Relaxed crystal structures

TbCd2 (P6/mmm), relaxed in r2SCAN:
{"group": "P6/mmm", "cell": {"a": 4.901, "c": 3.503}, "sites": [["Tb", "1a", 0, 0, 0], ["Cd", "2d", "1/3", "2/3", 0.5]]}

TbPd2Cd4 (I4/mmm), relaxed in r2SCAN:
{"group": "I4/mmm", "cell": {"a": 7.09, "c": 5.529}, "sites": [["Tb", "2a", 0, 0, 0], ["Pd", "4d", 0, 0.5, 0.25], ["Cd", "8h", 0.3027, 0.3027, 0]]}

TbPd2Cd4 (Fmmm), relaxed in r2SCAN:
{"group": "Fmmm", "cell": {"a": 10.078, "b": 9.822, "c": 5.692}, "sites": [["Tb", "4a", 0, 0, 0], ["Cd", "8f", 0.25, 0.25, 0.25], ["Pd", "8g", 0.2839, 0, 0], ["Cd", "8h", 0, 0.3317, 0]]}

TbAg3Cd3 (Fmm2), relaxed in r2SCAN:
{"group": "Fmm2", "cell": {"a": 5.527, "b": 10.228, "c": 10.132}, "sites": [["Tb", "4a", 0, 0, 0], ["Cd", "8b", 0.25, 0.25, 0.2503], ["Ag", "8c", 0, 0.3028, -0.0021], ["Ag", "4a", 0, 0, 0.3071], ["Cd", "4a", 0, 0, 0.6851]]}

TbAu3Cd3 (Fmm2), relaxed in r2SCAN:
{"group": "Fmm2", "cell": {"a": 5.527, "b": 10.096, "c": 10.188}, "sites": [["Tb", "4a", 0, 0, 0], ["Cd", "8b", 0.25, 0.25, 0.249], ["Au", "8c", 0, 0.303, -0.0026], ["Au", "4a", 0, 0, 0.2976], ["Cd", "4a", 0, 0, 0.6863]]}

TbMgCd4 (F-43m), relaxed in PBE:
{"group": "F-43m", "cell": {"a": 8.286}, "sites": [["Tb", "4a", 0, 0, 0], ["Mg", "4c", 0.25, 0.25, 0.25], ["Cd", "16e", 0.6254, 0.6254, 0.6254]]}

TbPd4Cd3 (Im-3m), relaxed in r2SCAN:
{"group": "Im-3m", "cell": {"a": 6.588}, "sites": [["Tb", "2a", 0, 0, 0], ["Pd", "8c", 0.25, 0.25, 0.25], ["Cd", "6b", 0, 0.5, 0.5]]}

CaPd4Cd3 (I4/mmm), relaxed in r2SCAN:
{"group": "I4/mmm", "cell": {"a": 6.62, "c": 6.456}, "sites": [["Ca", "2a", 0, 0, 0], ["Cd", "2b", 0, 0, 0.5], ["Cd", "4c", 0, 0.5, 0], ["Pd", "8f", 0.25, 0.25, 0.25]]}

TbPt4Cd3 (I4/mmm), relaxed in r2SCAN:
{"group": "I4/mmm", "cell": {"a": 6.115, "c": 7.667}, "sites": [["Tb", "2a", 0, 0, 0], ["Cd", "2b", 0, 0, 0.5], ["Cd", "4c", 0, 0.5, 0], ["Pt", "8f", 0.25, 0.25, 0.25]]}

TbRhPd3Cd3 (R-3m), relaxed in r2SCAN:
{"group": "R-3m", "cell": {"a": 9.307, "c": 5.631}, "sites": [["Tb", "3a", 0, 0, 0], ["Rh", "3b", 0, 0, 0.5], ["Pd", "9d", 0.5, 0, 0.5], ["Cd", "9e", 0.5, 0, 0]]}

TbPd3PtCd3 (R-3m), relaxed in r2SCAN:
{"group": "R-3m", "cell": {"a": 9.325, "c": 5.704}, "sites": [["Tb", "3a", 0, 0, 0], ["Pt", "3b", 0, 0, 0.5], ["Pd", "9d", 0.5, 0, 0.5], ["Cd", "9e", 0.5, 0, 0]]}

TbRh2Pd2Cd3 (Pn-3m), relaxed in r2SCAN:
{"group": "Pn-3m", "origin": 1, "cell": {"a": 6.524}, "sites": [["Tb", "2a", 0, 0, 0], ["Rh", "4b", 0.25, 0.25, 0.25], ["Pd", "4c", 0.75, 0.75, 0.75], ["Cd", "6d", 0, 0.5, 0.5]]}

TbPd4Cd3 (P4/mmm), relaxed in r2SCAN:
{"group": "P4/mmm", "cell": {"a": 4.666, "c": 6.591}, "sites": [["Tb", "1a", 0, 0, 0], ["Cd", "1c", 0.5, 0.5, 0], ["Cd", "1b", 0, 0, 0.5], ["Cd", "1d", 0.5, 0.5, 0.5], ["Pd", "4i", 0, 0.5, 0.2603]]}
